Relaxed structures: Pnma Pd3B(110) on Ccce AuSn4(010)

2 cells of Pd3B(110) on 2 of AuSn4(010), with [001] along [101]; the film is strained by −1.6% and −4.9% in the plane and +4.2% along its normal. The learned potential PET-MAD placed the film on the substrate, for up to three pairs of terminations. DFT then relaxed up to 6 Å on each side of the interface, with the rest of the substrate held and the rest of the film rigid, and the same atoms of each slab alone.

The strained slab of Pnma Pd3B(110) alone (24 B and 72 Pd atoms), relaxed in r2SCAN+rVV10:
96
Lattice="6.5157 6.5326 0 -6.5157 6.5326 0 0 0 25.92" pbc="T T F"
Pd -3.518 8.938 6.504
Pd -0.26 12.205 6.506
B -4.896 5.232 6.832
B -1.637 8.504 6.833
Pd 1.597 4.745 7.083
Pd 4.856 8.014 7.085
Pd -1.13 4.196 7.238
Pd -0.484 6.812 7.15
Pd 2.128 7.459 7.238
Pd 2.774 10.075 7.154
Pd -3.179 6.289 7.278
Pd 0.082 9.557 7.279
B 0.549 3.142 7.701
B 3.81 6.408 7.7
Pd 0.994 1.128 7.802
Pd 4.251 4.393 7.802
B -1.581 6.272 8.919
Pd -2.057 8.325 8.855
B 1.677 9.541 8.925
Pd 1.201 11.593 8.855
Pd 2.118 3.117 9.354
Pd 5.376 6.383 9.353
Pd -0.562 2.615 9.497
Pd 0.121 5.196 9.497
Pd 2.696 5.88 9.496
Pd 3.379 8.462 9.498
Pd -2.648 4.623 9.63
Pd 0.61 7.889 9.63
B 0.516 0.9 10.034
B 3.775 4.165 10.033
Pd -3.967 6.983 10.176
Pd -0.709 10.248 10.175
Pd -1.417 6.746 11.126
Pd 1.841 10.013 11.127
B -2.639 3.043 11.278
B 0.619 6.309 11.277
Pd -2.712 9.129 11.664
Pd 0.546 12.396 11.664
Pd 1.034 2.025 11.805
Pd 1.724 4.586 11.803
Pd 4.292 5.291 11.804
Pd 4.982 7.851 11.803
Pd -0.962 4.081 11.947
Pd 2.296 7.347 11.947
B -3.759 7.455 12.338
B -0.501 10.721 12.338
Pd -3.33 5.4 12.477
Pd -0.072 8.666 12.477
Pd 0.155 6.109 13.438
Pd 3.413 9.376 13.438
B 0.589 4.052 13.58
B 3.847 7.319 13.58
Pd -2.213 7.428 13.97
Pd 1.045 10.694 13.97
Pd 2.32 2.966 14.108
Pd 5.578 6.232 14.108
Pd -4.885 6.925 14.123
Pd -1.627 10.191 14.123
Pd -0.442 2.373 14.245
Pd 2.816 5.639 14.245
B -3.796 5.206 14.639
B -0.538 8.472 14.639
Pd -1.766 4.758 14.786
Pd 1.492 8.024 14.786
Pd 0.787 4.531 15.725
Pd 4.045 7.797 15.725
B -0.454 0.811 15.931
B 2.804 4.077 15.931
Pd -0.541 6.888 16.281
Pd 2.716 10.155 16.281
Pd -3.297 6.311 16.427
Pd -2.611 8.896 16.404
Pd -0.039 9.577 16.427
Pd 0.646 12.162 16.404
Pd 1.227 1.863 16.547
Pd 4.485 5.13 16.547
Pd -1.12 3.178 17.026
B -1.591 5.239 17.001
Pd 2.138 6.444 17.026
B 1.667 8.505 17.001
Pd 2.341 3.845 18.122
Pd 5.599 7.112 18.122
B -3.74 8.344 18.19
B -0.482 11.61 18.19
Pd -0.013 5.208 18.64
Pd 3.244 8.474 18.64
Pd -2.056 7.317 18.695
Pd 1.202 10.583 18.695
Pd -2.695 4.693 18.75
Pd -4.798 6.763 18.843
Pd 0.563 7.96 18.75
Pd -1.54 10.029 18.843
B -1.549 2.986 19.038
B 1.709 6.252 19.038
Pd 0.336 2.579 19.416
Pd 3.594 5.845 19.416

The interface (8 Au, 24 B, 72 Pd and 32 Sn atoms), relaxed in r2SCAN+rVV10:
136
Lattice="6.5157 6.5326 0 -6.5157 6.5326 0 0 0 38.4" pbc="T T F"
Au -0.003 6.525 7.149
Au -0.003 13.058 7.149
Sn -4.662 4.697 7.53
Sn 1.854 4.697 7.53
Sn -1.86 8.356 7.534
Sn 4.655 8.356 7.534
Sn 1.807 1.851 7.59
Sn -1.818 4.671 7.594
Sn 1.807 8.383 7.59
Sn -1.818 11.204 7.594
Sn 1.076 1.083 10.395
Sn -2.182 2.194 10.426
Sn -4.335 4.349 10.427
Sn 2.18 4.349 10.427
Sn -1.073 5.458 10.396
Sn 5.443 5.458 10.396
Sn 1.076 7.616 10.395
Sn -2.182 8.726 10.426
Au 0 3.266 11.949
Au -3.258 6.533 11.949
Au 3.258 6.533 11.949
Au 0 9.799 11.949
Sn 4.198 4.212 13.344
Sn -4.846 4.928 13.61
Sn 1.034 5.313 13.584
Sn 5.055 7.966 13.627
Sn -4.579 8.405 13.63
Sn -1.249 7.597 13.654
Sn 1.84 8.324 13.766
Sn -2 4.322 14.403
Sn -0.672 12.061 15.383
Sn 1.906 4.797 16.424
Sn -3.155 8.013 16.406
Sn 0.074 9.102 16.404
Sn 3.558 7.695 16.681
Au -1.976 3.814 17.141
Sn -4.556 5.491 17.304
Sn -0.652 6.209 17.269
Sn 0.382 2.313 17.414
Au -2.215 10.424 17.433
Pd 5.649 6.401 17.863
Pd 2.108 9.439 18.079
Pd 2.832 5.971 18.692
Pd -0.381 9.116 19.076
Pd -3.428 7.239 19.256
B -2.391 9.059 19.311
B 0.991 5.524 19.414
Pd 4.249 8.292 19.496
Pd -0.348 3.877 19.592
Pd 0.851 11.573 19.638
Pd 2.297 3.406 19.693
Pd -2.923 4.582 19.735
Pd 0.499 1.237 19.833
Pd -0.819 6.552 19.86
B 5.292 6.612 20.137
B 1.938 9.879 20.227
Pd 1.587 7.76 20.329
Pd -1.796 11.134 20.3
B 0.816 3.166 21.343
B -2.533 6.473 21.332
Pd -2.047 8.516 21.314
Pd 1.262 5.262 21.424
Pd 3.66 6.606 21.813
Pd 0.38 9.82 21.847
Pd -0.897 2.159 22.001
Pd -4.175 5.415 22.002
Pd 3.066 9.369 21.974
Pd -0.223 12.629 22.013
Pd -1.402 4.851 22.15
Pd -4.614 8.099 22.154
B 1.989 7.621 22.522
B -1.291 10.885 22.492
Pd 3.195 3.935 22.664
Pd -0.073 7.219 22.662
Pd 0.643 3.679 23.624
Pd -2.607 6.955 23.617
B -1.387 3.256 23.785
B -4.641 6.532 23.789
Pd -1.312 9.335 24.143
Pd 1.948 6.071 24.154
Pd 4.712 5.482 24.303
Pd 4.024 8.056 24.289
Pd 1.454 8.748 24.303
Pd 0.767 11.322 24.289
Pd 0.182 1.02 24.441
Pd -3.076 4.287 24.441
B 2.979 4.395 24.831
B -0.279 7.661 24.831
Pd -0.708 5.606 24.971
Pd -3.966 8.872 24.971
Pd -0.934 3.049 25.932
Pd -4.192 6.315 25.932
B 5.147 7.524 26.074
B 1.89 10.791 26.074
Pd 1.437 4.373 26.456
Pd -1.821 7.64 26.456
Pd 3.412 6.456 26.6
Pd 0.855 7.152 26.596
Pd 0.154 9.722 26.6
Pd -2.403 10.418 26.596
Pd 2.917 9.116 26.742
Pd -0.341 12.383 26.742
B -0.226 5.427 27.128
B -3.483 8.693 27.128
Pd 1.001 1.698 27.284
Pd -2.257 4.964 27.284
Pd 4.972 8.011 28.202
Pd 1.714 11.277 28.202
B 2.969 7.603 28.531
B -0.289 10.87 28.531
Pd -0.219 3.83 28.762
Pd -3.477 7.097 28.762
Pd 2.523 3.265 28.904
Pd 1.84 5.875 28.899
Pd -0.735 6.531 28.904
Pd -1.418 9.141 28.899
Pd 4.487 5.366 29.033
Pd 1.229 8.633 29.033
B 0.835 2.167 29.486
Pd -2.934 3.34 29.499
B -2.423 5.433 29.486
Pd -6.192 6.607 29.499
B 2.955 5.267 30.625
Pd 3.433 7.37 30.648
B -0.303 8.533 30.625
Pd 0.175 10.636 30.648
Pd -0.653 2.021 31.135
Pd -3.911 5.288 31.135
Pd 1.323 4.206 31.188
Pd -1.277 4.809 31.209
Pd -1.935 7.473 31.188
Pd -4.535 8.075 31.209
Pd 0.796 6.961 31.272
Pd -2.462 10.227 31.272
B -2.341 3.053 31.363
B -5.599 6.319 31.363

The strained slab of Pnma Pd3B(110) alone (24 B and 72 Pd atoms), relaxed in r2SCAN+rVV10:
96
Lattice="6.5157 6.5326 0 -6.5157 6.5326 0 0 0 26.88" pbc="T T F"
Pd 5.318 6.042 6.843
Pd 2.072 9.334 6.855
Pd -0.547 9.147 7.633
Pd 2.714 5.884 7.657
B 0.851 5.414 8.012
B -2.414 8.736 8.017
Pd 4.158 8.246 8.235
Pd 0.897 11.508 8.227
Pd -0.323 3.753 8.311
Pd -3.574 7.045 8.259
Pd 0.368 1.171 8.421
Pd 2.354 3.234 8.438
Pd -2.883 4.461 8.429
Pd -0.879 6.491 8.406
B 5.174 6.558 8.805
B 1.924 9.84 8.823
Pd 1.438 7.789 9.025
Pd -1.81 11.033 9.03
Pd 1.258 5.225 10.043
B -2.472 6.387 9.978
Pd -2.001 8.454 10.034
B 0.798 3.171 10.07
Pd 3.627 6.569 10.519
Pd 0.361 9.835 10.528
Pd -0.232 12.599 10.648
Pd -0.915 2.119 10.668
Pd -4.176 5.384 10.662
Pd 3.029 9.332 10.651
Pd -1.398 4.808 10.815
Pd -4.657 8.065 10.801
B 1.942 7.604 11.165
B -1.318 10.875 11.169
Pd 3.176 3.881 11.355
Pd -0.083 7.157 11.363
Pd 0.63 3.659 12.303
Pd -2.634 6.922 12.3
B -4.657 6.489 12.445
B -1.398 3.221 12.452
Pd 1.945 6.043 12.828
Pd -1.318 9.307 12.827
Pd 4.704 5.454 12.979
Pd 4.016 8.027 12.965
Pd 1.446 8.72 12.979
Pd 0.758 11.294 12.965
Pd 0.173 0.992 13.117
Pd -3.084 4.258 13.117
B 2.97 4.366 13.508
B -0.287 7.633 13.508
Pd -0.716 5.577 13.647
Pd -3.974 8.844 13.647
Pd -0.943 3.021 14.608
Pd -4.201 6.287 14.608
B 5.139 7.496 14.751
B 1.881 10.763 14.751
Pd 1.428 4.345 15.133
Pd -1.83 7.611 15.133
Pd 3.403 6.428 15.276
Pd 0.847 7.123 15.272
Pd 0.146 9.694 15.276
Pd -2.411 10.39 15.272
Pd 2.908 9.088 15.419
Pd -0.35 12.354 15.419
B -0.234 5.399 15.805
B -3.492 8.665 15.805
Pd 0.992 1.67 15.96
Pd -2.266 4.936 15.96
Pd 4.963 7.983 16.878
Pd 1.705 11.249 16.878
B 2.961 7.575 17.207
B -0.297 10.841 17.207
Pd -0.227 3.802 17.439
Pd -3.485 7.068 17.439
Pd 2.514 3.237 17.581
Pd 1.832 5.846 17.575
Pd -0.744 6.503 17.581
Pd -1.426 9.113 17.575
Pd 4.478 5.338 17.71
Pd 1.221 8.604 17.71
B 0.826 2.138 18.163
Pd -2.943 3.312 18.176
B -2.432 5.405 18.163
Pd -6.201 6.578 18.176
B 2.947 5.238 19.301
Pd 3.425 7.342 19.324
B -0.311 8.505 19.301
Pd 0.167 10.608 19.324
Pd -0.661 1.993 19.812
Pd -3.919 5.259 19.812
Pd 1.315 4.178 19.864
Pd -1.285 4.78 19.885
Pd 0.787 6.932 19.949
Pd -1.943 7.444 19.864
Pd -4.543 8.047 19.885
Pd -2.47 10.199 19.949
B -2.35 3.024 20.039
B -5.607 6.291 20.039

The interface (8 Au, 24 B, 72 Pd and 32 Sn atoms), relaxed in r2SCAN+rVV10:
136
Lattice="6.5157 6.5326 0 -6.5157 6.5326 0 0 0 38.4" pbc="T T F"
Au -0.003 6.525 6.887
Au -0.003 13.058 6.887
Sn 1.807 1.851 7.328
Sn -4.662 4.697 7.268
Sn -1.818 4.671 7.333
Sn 1.854 4.697 7.268
Sn -1.86 8.356 7.273
Sn 1.807 8.383 7.328
Sn 4.655 8.356 7.273
Sn -1.818 11.204 7.333
Sn 1.076 1.083 10.133
Sn -1.073 5.458 10.135
Sn 5.443 5.458 10.135
Sn 1.076 7.616 10.133
Sn -2.182 2.194 10.164
Sn -4.335 4.349 10.165
Sn 2.18 4.349 10.165
Sn -2.182 8.726 10.164
Au 0 3.266 11.688
Au -3.258 6.533 11.688
Au 3.258 6.533 11.688
Au 0 9.799 11.688
Sn -1.877 4.644 13.291
Sn 5.393 7.622 13.284
Sn 1.562 8.142 13.276
Sn -2.124 10.831 13.313
Sn 1.365 5.074 13.401
Sn -4.413 8.518 13.427
Sn 1.21 11.805 13.367
Sn -1.36 7.726 13.808
Au 3.517 9.148 14.853
Sn -1.138 11.343 16.107
Sn 1.869 10.957 16.306
Sn -1.071 1.259 16.426
Sn 1.32 4.862 16.413
Sn -1.639 5.331 16.376
Sn -4.529 7.603 16.387
Sn -0.774 8.33 16.826
Sn 2.372 7.492 16.934
Au 3.392 3.437 17.508
Pd 4.543 6.01 18.422
B 1.416 3.587 18.501
B -1.799 6.723 18.469
Pd 1.262 9.364 18.476
Pd 0.757 12.111 18.52
Pd 0.281 1.787 18.637
Pd -3.119 4.935 18.649
Pd 4.094 8.799 18.618
Pd -0.446 4.502 18.724
Pd -3.641 7.635 18.915
Pd 1.975 5.68 19.306
Pd -1.301 8.923 19.397
B -0.813 11.106 19.423
B 2.408 7.938 19.518
Pd 1.795 3.157 20.44
B -1.921 4.297 20.433
Pd -1.504 6.367 20.43
B -5.184 7.615 20.521
Pd 4.162 4.393 20.91
Pd 6.146 6.464 20.902
Pd 0.865 7.633 20.905
Pd 2.893 9.71 20.93
Pd 3.573 7.112 21.026
Pd 0.33 10.408 21.03
Pd -0.866 2.627 21.104
Pd -4.163 5.881 21.143
B 2.429 5.413 21.527
B -0.795 8.706 21.597
Pd 0.387 5.002 21.715
Pd -2.855 8.262 21.733
Pd -2.159 4.72 22.642
Pd 1.097 1.472 22.652
B -0.943 1.031 22.75
B -4.2 4.311 22.77
Pd 2.418 3.868 23.195
Pd -0.847 7.126 23.203
Pd 4.496 5.852 23.33
Pd 1.928 6.548 23.337
Pd 1.243 9.115 23.32
Pd 3.916 8.614 23.441
Pd -1.324 9.824 23.354
Pd 0.653 11.892 23.461
B 0.195 5.447 23.862
B -3.063 8.713 23.862
Pd -0.234 3.392 24.001
Pd -3.492 6.658 24.001
Pd -0.461 0.835 24.962
Pd -3.719 4.101 24.962
B 2.363 8.577 25.104
B -0.895 11.843 25.104
Pd 1.907 2.153 25.494
Pd -1.351 5.42 25.494
Pd 3.889 4.224 25.632
Pd 1.321 4.917 25.647
Pd 0.631 7.49 25.632
Pd -1.937 8.183 25.647
Pd 3.391 6.895 25.787
Pd 0.133 10.161 25.787
B 0.221 3.189 26.154
B -3.037 6.455 26.154
Pd -1.794 2.749 26.277
Pd -5.051 6.015 26.277
Pd 5.418 5.812 27.238
Pd 2.16 9.078 27.238
B 3.397 5.323 27.432
B 0.139 8.589 27.432
Pd 0.243 1.581 27.786
Pd -3.014 4.848 27.786
Pd -0.257 4.265 27.943
Pd -3.515 7.531 27.943
Pd 2.32 3.596 27.954
Pd -0.937 6.862 27.954
Pd 1.741 6.381 28.084
Pd -1.516 9.648 28.084
Pd 4.115 7.827 28.561
Pd 0.857 11.094 28.561
B -1.94 3.404 28.843
B -5.198 6.67 28.843
Pd 3.93 5.181 29.547
Pd 0.673 8.447 29.547
B 0.17 6.365 29.769
B -3.088 9.631 29.769
Pd 1.717 1.935 30.196
Pd -1.541 5.201 30.196
Pd 6.221 6.406 30.289
Pd 2.963 9.672 30.289
Pd -0.845 2.601 30.446
Pd 1.19 4.679 30.358
Pd -4.103 5.867 30.446
Pd -2.068 7.946 30.358
B 4.471 7.445 30.563
B 1.214 10.711 30.563
Pd 2.598 7.016 30.955
Pd -0.66 10.283 30.955
Pd 3.263 3.637 31.74
Pd 0.005 6.903 31.74

The strained slab of Pnma Pd3B(110) alone (24 B and 72 Pd atoms), relaxed in r2SCAN+rVV10:
96
Lattice="6.5157 6.5326 0 -6.5157 6.5326 0 0 0 26.88" pbc="T T F"
B 1.204 3.042 6.831
B -2.132 6.793 6.915
Pd -3.067 4.954 6.969
Pd 4.558 5.959 6.978
Pd 3.976 8.775 7.039
Pd 1.26 9.232 6.96
Pd -0.013 1.464 7.072
Pd -0.405 4.264 7.145
Pd -3.901 7.736 7.075
Pd 0.784 11.943 7.07
Pd 1.914 5.631 7.627
B 2.365 7.692 7.625
Pd -1.379 8.796 7.609
B -0.89 10.905 7.572
Pd 1.734 3.108 8.743
B -2.007 4.23 8.703
Pd -1.461 6.306 8.711
B -5.269 7.529 8.803
Pd 4.099 4.314 9.197
Pd 0.853 7.587 9.228
Pd 3.519 7.106 9.332
Pd 2.809 9.704 9.317
Pd 0.226 10.334 9.309
Pd 6.082 6.396 9.366
Pd -0.954 2.592 9.501
Pd -4.194 5.862 9.452
B 2.398 5.387 9.783
B -0.867 8.616 9.801
Pd -2.895 8.198 10.014
Pd 0.377 4.939 10.056
Pd 1.086 1.45 10.963
Pd -2.179 4.716 10.951
B -0.957 0.997 11.123
B -4.207 4.266 11.107
Pd 2.408 3.826 11.511
Pd -0.866 7.09 11.498
Pd 1.91 6.511 11.644
Pd 1.211 9.075 11.647
Pd -1.355 9.769 11.63
Pd 4.466 5.803 11.656
Pd 3.886 8.582 11.78
Pd 0.637 11.837 11.778
B 0.177 5.412 12.178
B -3.081 8.678 12.178
Pd -0.252 3.356 12.317
Pd -3.51 6.623 12.317
Pd -0.479 0.8 13.278
Pd -3.737 4.066 13.278
B 2.345 8.541 13.421
B -0.913 11.808 13.421
Pd 1.889 2.118 13.81
Pd -1.369 5.384 13.81
Pd 3.872 4.188 13.949
Pd 0.614 7.455 13.949
Pd 1.303 4.881 13.963
Pd -1.954 8.147 13.963
Pd 3.373 6.859 14.104
Pd 0.116 10.126 14.104
B 0.203 3.153 14.47
B -3.055 6.419 14.47
Pd -1.811 2.713 14.594
Pd -5.069 5.979 14.594
Pd 5.4 5.776 15.554
Pd 2.142 9.042 15.554
B 3.379 5.287 15.749
B 0.121 8.553 15.749
Pd 0.226 1.546 16.102
Pd -3.032 4.812 16.102
Pd 2.303 3.56 16.271
Pd -0.275 4.229 16.26
Pd -0.955 6.827 16.271
Pd -3.533 7.496 16.26
Pd 1.724 6.346 16.4
Pd -1.534 9.612 16.4
Pd 4.097 7.792 16.878
Pd 0.84 11.058 16.878
B -1.958 3.368 17.159
B -5.215 6.634 17.159
Pd 3.913 5.145 17.864
Pd 0.655 8.411 17.864
B 0.152 6.329 18.086
B -3.105 9.595 18.086
Pd 1.699 1.9 18.512
Pd -1.559 5.166 18.512
Pd 6.203 6.37 18.605
Pd 2.946 9.636 18.605
Pd 1.172 4.644 18.674
Pd -2.085 7.91 18.674
Pd -0.863 2.566 18.763
Pd -4.121 5.832 18.763
B 4.454 7.409 18.88
B 1.196 10.675 18.88
Pd 2.58 6.981 19.272
Pd -0.677 10.247 19.272
Pd 3.245 3.601 20.056
Pd -0.013 6.868 20.056
